Relaxed surfaces of TiV2GaN2 (P63/mmc)

Miller indices refer to the conventional cell with roughly a = 2.9 Å, c = 18.3 Å. A slab's termination, or an adsorbate's site, needn't be the most stable one. Unless it was free, the lattice is the bulk crystal's, which may come from another functional.

A (10-12) slab (12 Ga, 24 N, 12 Ti and 24 V atoms), relaxed in r2SCAN:
72
Lattice="2.9096 0 0 0 18.8167 0 0 0 31.197" pbc="T T F"
Ga 0 6.487 7.633
V 1.455 4.207 7.677
N 0 3.074 8.364
V 0 8.787 8.855
N 1.455 10.04 8.999
Ti 1.455 2.167 9.546
Ti 0 11.411 9.602
V 0 4.606 9.866
N 1.455 12.878 9.933
Ga 1.455 6.841 10.034
N 0 1.083 10.563
V 0 14.059 10.603
N 1.455 3.632 10.884
V 1.455 9.364 11.073
N 0 10.699 11.479
Ga 0 16.667 11.51
V 1.455 0.191 11.661
Ti 0 2.636 11.996
Ti 1.455 12.107 11.985
V 1.455 5.208 12.221
Ga 0 7.5 12.44
N 0 13.506 12.483
V 1.455 14.831 12.985
N 1.455 1.656 13.09
N 0 4.294 13.28
V 0 10.005 13.447
N 1.455 11.33 13.911
Ga 1.455 17.324 13.891
V 0 0.796 14.188
Ti 1.455 3.314 14.398
Ti 0 12.75 14.391
V 0 5.862 14.591
Ga 1.455 8.155 14.85
N 1.455 14.157 14.888
V 0 15.489 15.36
N 0 2.342 15.524
N 1.455 4.969 15.677
V 1.455 10.639 15.841
N 0 11.971 16.313
Ga 0 17.973 16.351
V 1.455 1.45 16.609
Ti 0 3.998 16.802
Ti 1.455 13.378 16.81
V 1.455 6.516 17.012
Ga 0 8.805 17.31
N 0 14.799 17.291
V 1.455 16.123 17.754
N 1.455 3.018 17.92
N 0 5.655 18.11
V 0 11.297 18.217
N 1.455 12.623 18.719
Ga 1.455 18.628 18.761
V 0 2.103 18.979
Ti 1.455 4.676 19.205
Ti 0 14.022 19.216
V 0 7.12 19.539
Ga 1.455 9.461 19.691
N 1.455 15.43 19.723
V 0 16.765 20.127
N 0 3.68 20.316
N 1.455 6.228 20.638
V 1.455 12.07 20.599
Ga 0 0.47 21.166
V 1.455 2.705 21.334
N 0 13.251 21.269
Ti 1.455 14.718 21.6
Ti 0 5.145 21.654
N 0 16.09 22.202
V 1.455 17.342 22.345
N 1.455 4.238 22.837
V 0 3.105 23.523
Ga 1.455 0.824 23.567

A (10-10) slab (12 Ga, 24 N, 12 Ti and 24 V atoms), relaxed in r2SCAN:
72
Lattice="2.9096 0 0 0 18.1396 0 0 0 30.4962" pbc="T T F"
V 0 2.423 7.641
V 0 6.647 7.641
N 1.455 1.187 8.072
N 1.455 7.883 8.072
Ga 1.455 4.535 8.169
Ti 0 0.05 9.016
Ti 0 9.02 9.016
N 1.455 10.304 9.738
N 1.455 16.905 9.738
V 1.455 2.371 9.89
V 1.455 6.699 9.89
Ga 1.455 13.605 10.098
Ga 0 4.535 10.645
V 0 11.398 10.609
V 0 15.811 10.609
N 0 1.185 10.655
N 0 7.885 10.655
Ti 1.455 9.116 11.503
Ti 1.455 18.094 11.503
N 0 10.347 12.322
N 0 16.862 12.322
V 0 2.376 12.352
V 0 6.694 12.352
Ga 0 13.605 12.421
Ga 1.455 4.535 13.141
N 1.455 1.223 13.156
N 1.455 7.847 13.156
V 1.455 11.47 13.177
V 1.455 15.74 13.177
Ti 0 9.084 13.996
Ti 0 18.126 13.996
V 1.455 2.387 14.829
V 1.455 6.682 14.829
N 1.455 10.31 14.847
N 1.455 16.9 14.847
Ga 1.455 13.605 14.876
Ga 0 4.535 15.623
N 0 1.24 15.652
N 0 7.83 15.652
V 0 11.457 15.67
V 0 15.752 15.67
Ti 1.455 0.014 16.503
Ti 1.455 9.056 16.503
V 0 2.4 17.322
V 0 6.67 17.322
N 0 10.293 17.343
N 0 16.917 17.343
Ga 0 13.605 17.358
Ga 1.455 4.535 18.078
V 1.455 11.446 18.147
V 1.455 15.764 18.147
N 1.455 1.278 18.177
N 1.455 7.792 18.177
Ti 0 0.046 18.996
Ti 0 9.024 18.996
N 1.455 10.255 19.844
N 1.455 16.955 19.844
V 1.455 2.328 19.89
V 1.455 6.741 19.89
Ga 1.455 13.605 19.855
Ga 0 4.535 20.4
V 0 11.44 20.609
V 0 15.769 20.609
N 0 1.234 20.761
N 0 7.835 20.761
Ti 1.455 9.119 21.483
Ti 1.455 18.09 21.483
Ga 0 13.605 22.329
N 0 10.257 22.427
N 0 16.952 22.427
V 1.455 11.493 22.858
V 1.455 15.716 22.858

A (0001) slab (4 Ga, 8 N, 4 Ti and 8 V atoms), relaxed in r2SCAN:
24
Lattice="2.9096 0 0 0 5.002 0 0 0 32.8396" pbc="T T F"
Ga 1.455 3.407 7.449
V 1.455 0.889 9.493
V 0 3.42 9.544
N 0 1.729 10.62
N 1.455 4.248 10.665
Ti 0 0.081 11.885
Ti 1.455 2.578 11.873
N 1.455 0.907 13.13
N 0 3.402 13.128
V 0 1.718 14.28
V 1.455 4.217 14.279
Ga 1.455 0.876 16.42
Ga 0 3.376 16.419
V 0 1.721 18.56
V 1.455 4.225 18.559
N 1.455 0.907 19.712
N 0 3.414 19.709
Ti 0 0.084 20.966
Ti 1.455 2.589 20.954
N 0 1.754 22.174
N 1.455 4.237 22.219
V 1.455 0.925 23.296
V 0 3.397 23.346
Ga 0 0.914 25.39

A (10-13) slab (20 Ga, 40 N, 20 Ti and 40 V atoms, net moment 0.6 μB), relaxed in r2SCAN with the first 42 atoms held:
120
Lattice="5.7867 0 0 -1.3978 19.6463 0 0 0 26.7274" pbc="T T F"
N 1.441 15.284 11.34
N 4.334 15.284 11.34
V 0.008 13.896 11.683
V 2.901 13.896 11.683
Ga -0.071 1.618 11.994
Ga 2.822 1.618 11.994
V 1.39 3.921 12.05
V 4.283 3.921 12.05
Ti -0.033 6.443 12.203
Ti 2.861 6.443 12.203
V 1.438 8.964 12.355
V 4.332 8.964 12.355
Ga 0.006 11.267 12.411
Ga 2.899 11.267 12.411
V 1.422 18.635 12.722
V 4.316 18.635 12.722
N -0.011 17.248 13.065
N 2.883 17.248 13.065
N -0.043 4.655 13.275
N 2.85 4.655 13.275
Ti 1.43 15.783 13.364
Ti 4.324 15.783 13.364
N 1.408 7.264 13.452
N 4.302 7.264 13.452
N -0.022 14.318 13.662
N 2.871 14.318 13.662
V 1.438 12.93 14.005
V 4.332 12.93 14.005
Ga 1.36 0.652 14.316
Ga 4.253 0.652 14.316
V -0.073 2.955 14.372
V 2.82 2.955 14.372
Ti 1.398 5.477 14.525
Ti 4.291 5.477 14.525
V -0.025 7.999 14.678
V 2.869 7.999 14.678
Ga 1.436 10.302 14.733
Ga 4.33 10.302 14.733
V -0.041 17.669 15.044
V 2.853 17.669 15.044
N 1.42 16.282 15.387
N 4.313 16.282 15.387
Ga 0.043 3.398 7.356
Ga 2.836 3.393 7.37
V 4.337 5.639 7.595
V 1.439 5.67 7.593
Ti 0.001 8.248 7.606
Ti 2.885 8.251 7.611
V -0.053 0.827 8.292
V 2.844 0.816 8.3
N 2.897 19.148 8.295
N -0.002 19.152 8.317
N -0.015 6.52 8.611
N 2.886 6.522 8.608
N 1.425 9.142 8.641
N 4.32 9.141 8.637
Ti 1.446 17.71 8.763
Ti 4.34 17.737 8.759
N 0.015 16.253 8.906
N 2.905 16.257 8.906
V 1.483 14.933 9.401
V 4.367 15.004 9.412
Ga 1.409 2.607 9.672
Ga 4.275 2.602 9.704
V -0.039 4.851 9.818
V 2.852 4.864 9.815
Ti 1.427 7.37 9.861
Ti 4.321 7.372 9.861
V -0.009 9.861 9.898
V 2.889 9.866 9.902
Ga 1.452 12.202 10.118
Ga 4.345 12.223 10.1
V -0.001 19.62 10.415
V 2.885 19.606 10.4
N 1.44 18.211 10.706
N 4.337 18.209 10.704
N 1.415 5.616 10.98
N 4.309 5.614 10.977
Ti -0.008 16.741 11.046
Ti 2.891 16.736 11.048
N -0.025 8.245 11.094
N 2.871 8.242 11.096
N 1.388 3.695 15.644
N 4.282 3.697 15.644
Ti -0.024 14.83 15.676
Ti 2.864 14.833 15.675
N -0.044 6.278 15.758
N 2.85 6.273 15.765
N 1.417 13.374 16.02
N 4.313 13.371 16.019
V -0.032 11.97 16.303
V 2.866 11.983 16.319
Ga 1.431 19.302 16.638
Ga 4.328 19.33 16.607
V 1.383 2.067 16.774
V 4.273 2.066 16.772
V 1.404 7.138 16.868
V 4.306 7.135 16.867
Ti -0.05 4.53 17.027
Ti 2.844 4.542 17.024
Ga 2.865 9.36 17.018
Ga -0.03 9.347 17.051
V 1.381 16.594 17.313
V 4.266 16.663 17.322
N -0.057 2.669 17.718
N 2.836 2.672 17.716
N -0.048 15.347 17.813
N 2.847 15.346 17.815
Ti 1.412 13.865 17.963
Ti 4.305 13.89 17.961
N 1.405 5.462 18.159
N 4.276 5.462 18.162
V 1.418 11.146 18.422
V 4.306 11.153 18.405
N -0.033 12.451 18.404
N 2.857 12.456 18.427
V -0.054 6.496 18.911
V 2.836 6.468 18.994
Ga 1.36 8.664 19.378
Ga 4.318 8.665 19.363

A (10-11) slab (20 Ga, 40 N, 20 Ti and 40 V atoms), relaxed in r2SCAN with the first 58 atoms held:
120
Lattice="5.7867 0 0 1.4629 18.3132 0 0 0 29.2537" pbc="T T F"
N 1.408 15.936 11.845
N 4.302 15.936 11.845
V 2.869 10.426 11.939
V 5.762 10.426 11.939
V 2.82 1.215 12.332
V 5.714 1.215 12.332
Ti 1.398 7.948 12.431
Ti 4.291 7.948 12.431
V 2.869 14.681 12.529
V 5.762 14.681 12.529
V 2.82 5.469 12.922
V 5.714 5.469 12.922
N 2.85 18.273 13.016
N 5.744 18.273 13.016
N 2.839 9.059 13.431
N 5.732 9.059 13.431
Ga 1.36 3.228 13.453
Ga 4.253 3.228 13.453
Ti 1.398 16.932 13.676
Ti 4.291 16.932 13.676
N 1.387 6.491 13.922
N 4.281 6.491 13.922
Ga 2.867 12.322 13.9
Ga 5.76 12.322 13.9
N 2.839 15.59 14.336
N 5.732 15.59 14.336
V 1.406 10.081 14.43
V 4.299 10.081 14.43
V 1.357 0.869 14.824
V 4.251 0.869 14.824
Ti 2.828 7.602 14.922
Ti 5.722 7.602 14.922
V 1.406 14.335 15.02
V 4.299 14.335 15.02
V 1.357 5.124 15.414
V 4.251 5.124 15.414
N 4.281 17.928 15.507
N 7.174 17.928 15.507
Ga 2.79 2.882 15.944
Ga 5.683 2.882 15.944
N 1.376 8.713 15.922
N 4.269 8.713 15.922
Ti 2.828 16.586 16.167
Ti 5.722 16.586 16.167
N 2.818 6.146 16.413
N 5.711 6.146 16.413
Ga 1.404 11.977 16.391
Ga 4.297 11.977 16.391
N 1.376 15.245 16.828
N 4.269 15.245 16.828
V 2.836 9.735 16.921
V 5.73 9.735 16.921
V 2.788 0.524 17.315
V 5.681 0.524 17.315
Ti 1.365 7.257 17.413
Ti 4.259 7.257 17.413
V 2.836 13.99 17.511
V 5.73 13.99 17.511
V 2.887 1.871 7.723
V 5.781 1.871 7.723
N 1.427 0.598 7.964
N 4.321 0.598 7.964
V 2.867 6.083 8.315
V 5.76 6.083 8.315
Ga 1.419 3.93 8.372
Ga 4.313 3.93 8.372
Ti 1.43 17.626 8.745
Ti 4.324 17.626 8.745
N 1.413 7.237 8.887
N 4.307 7.237 8.887
N 2.886 16.236 9.247
N 5.779 16.236 9.247
V 1.386 1.55 9.897
V 4.279 1.55 9.897
Ti 2.85 8.263 9.994
Ti 5.744 8.263 9.994
V 1.456 15.136 10.062
V 4.349 15.136 10.062
N 2.848 0.271 10.506
N 5.741 0.271 10.506
V 1.391 5.804 10.487
V 4.284 5.804 10.487
Ga 2.828 3.576 10.93
Ga 5.722 3.576 10.93
N 1.408 9.393 10.891
N 4.302 9.393 10.891
Ti 2.864 17.263 11.197
Ti 5.757 17.263 11.197
N 2.844 6.862 11.423
N 5.737 6.862 11.423
Ga 1.425 12.68 11.426
Ga 4.318 12.68 11.426
V 2.79 4.886 18.013
V 5.684 4.886 18.013
N 2.82 17.577 18.038
N 5.713 17.577 18.038
Ga 1.339 2.614 18.258
Ga 4.232 2.614 18.258
N 2.816 8.369 18.41
N 5.709 8.369 18.41
Ti 1.368 16.222 18.592
Ti 4.261 16.222 18.592
Ga 2.817 11.644 18.859
Ga 5.71 11.644 18.859
N 1.364 5.88 19.03
N 4.258 5.88 19.03
V 1.381 9.469 19.298
V 4.275 9.469 19.298
N 2.795 14.953 19.416
N 5.689 14.953 19.416
V 1.337 13.721 19.73
V 4.23 13.721 19.73
Ti 2.815 7.063 19.896
Ti 5.709 7.063 19.896
N 1.365 8.127 20.958
N 4.259 8.127 20.958
Ga 1.38 11.606 21.279
Ga 4.273 11.606 21.279
V 2.803 9.348 21.482
V 5.696 9.348 21.482

A (10-13) slab (20 Ga, 40 N, 20 Ti and 40 V atoms), relaxed in r2SCAN:
120
Lattice="5.7867 0 0 -1.3978 19.6463 0 0 0 26.3108" pbc="T T F"
Ti -0.01 8.358 7.528
V 1.422 10.84 7.67
V 4.399 10.858 7.701
Ga 0.024 13.082 7.825
Ga 2.904 13.058 7.806
N 0.007 19.165 8.132
N 2.89 19.165 8.134
V -0.04 0.79 8.242
V 2.853 0.803 8.234
N -0.016 6.642 8.423
N 2.866 6.387 8.591
N 1.418 9.146 8.578
N 4.336 9.15 8.558
Ti 1.445 17.722 8.576
Ti 4.338 17.718 8.573
N -0.001 16.277 8.741
N 2.893 16.277 8.739
V 1.463 14.928 9.138
V 4.352 14.919 9.134
Ga 1.373 2.704 9.288
Ga 4.32 2.71 9.282
V 2.861 4.949 9.582
V -0.033 4.983 9.563
Ti 1.448 7.376 9.62
Ti 4.28 7.391 9.61
V 2.889 9.847 9.794
V -0.015 9.91 9.897
Ga 1.475 12.166 10.031
Ga 4.322 12.173 10.038
V -0.011 19.588 10.225
V 2.885 19.588 10.229
N 1.44 18.182 10.509
N 4.334 18.179 10.507
N 1.407 5.603 10.763
N 4.315 5.601 10.76
Ti -0.008 16.705 10.835
Ti 2.886 16.707 10.834
N -0.034 8.206 10.92
N 2.869 8.207 10.918
N 1.432 15.249 11.118
N 4.328 15.249 11.118
V -0.008 13.876 11.496
V 2.887 13.887 11.503
Ga -0.061 1.643 11.705
Ga 2.835 1.657 11.675
V 1.4 3.896 11.858
V 4.308 3.897 11.865
Ti 2.859 6.429 11.979
Ti -0.036 6.458 11.997
V 1.434 8.962 12.133
V 4.319 8.964 12.141
Ga -0.003 11.242 12.296
Ga 2.889 11.231 12.281
V 1.433 18.638 12.491
V 4.327 18.634 12.489
N -0.009 17.249 12.849
N 2.882 17.248 12.846
N 2.859 4.645 13.074
N -0.04 4.651 13.079
N 1.406 7.266 13.232
N 4.294 7.272 13.236
Ti 1.43 15.782 13.155
Ti 4.324 15.782 13.156
N -0.023 14.315 13.462
N 2.873 14.316 13.466
V 1.428 12.93 13.822
V 4.321 12.926 13.82
Ga 1.369 0.676 14.015
Ga 4.264 0.686 14.03
V -0.068 2.955 14.178
V 2.834 2.953 14.17
Ti 1.402 5.46 14.314
Ti 4.294 5.488 14.332
V 2.845 8.02 14.446
V -0.033 8.021 14.453
Ga 1.426 10.275 14.607
Ga 4.318 10.261 14.636
V -0.024 17.688 14.815
V 2.867 17.676 14.808
N 1.427 16.315 15.193
N 4.323 16.315 15.193
N 1.4 3.711 15.391
N 4.284 3.71 15.393
N -0.042 6.315 15.548
Ti -0.024 14.858 15.477
Ti 2.868 14.857 15.477
N 2.837 6.316 15.551
N 1.42 13.385 15.804
N 4.314 13.382 15.803
V -0.021 11.976 16.086
V 2.87 11.976 16.082
Ga 1.432 19.391 16.274
Ga 4.28 19.397 16.28
V 1.381 2.007 16.414
V 4.264 2.07 16.517
Ti -0.082 4.541 16.69
Ti 2.872 4.526 16.701
V 1.399 6.935 16.748
V 4.292 6.968 16.729
Ga -0.007 9.213 17.023
Ga 2.832 9.207 17.029
V 1.403 16.644 17.178
V 4.292 16.635 17.173
N -0.032 15.287 17.57
N 2.862 15.287 17.572
N -0.052 2.771 17.733
N 4.286 5.53 17.72
Ti 1.417 13.845 17.738
Ti 4.31 13.842 17.735
N 2.816 2.767 17.753
N 1.382 5.275 17.887
V 1.406 11.127 18.069
V 4.299 11.114 18.077
N -0.04 12.399 18.18
N 2.865 12.398 18.177
Ga -0.056 18.482 18.487
Ga 2.85 18.505 18.505
V -0.057 1.076 18.64
V 2.753 1.06 18.611
Ti 1.376 3.559 18.783

A (0001) slab (4 Ga, 8 N, 4 Ti and 8 V atoms), relaxed in r2SCAN with the first 10 atoms held:
24
Lattice="2.9096 0 0 0 5.002 0 0 0 30.6919" pbc="T T F"
Ti 0 0 11.885
Ti 1.455 2.501 11.885
N 1.455 0.834 13.123
N 0 3.335 13.123
V 0 1.646 14.272
V 1.455 4.147 14.272
Ga 1.455 0.802 16.42
Ga 0 3.303 16.42
V 0 1.646 18.568
V 1.455 4.147 18.568
Ga 0 1.64 7.296
Ga 1.455 4.141 7.296
V 1.455 0.86 9.484
V 0 3.361 9.484
N 0 1.668 10.646
N 1.455 4.169 10.646
N 1.455 0.832 19.726
N 0 3.333 19.726
Ti 0 0.005 20.973
Ti 1.455 2.506 20.973
N 0 1.669 22.23
N 1.455 4.17 22.23
V 1.455 0.834 23.319
V 0 3.335 23.319
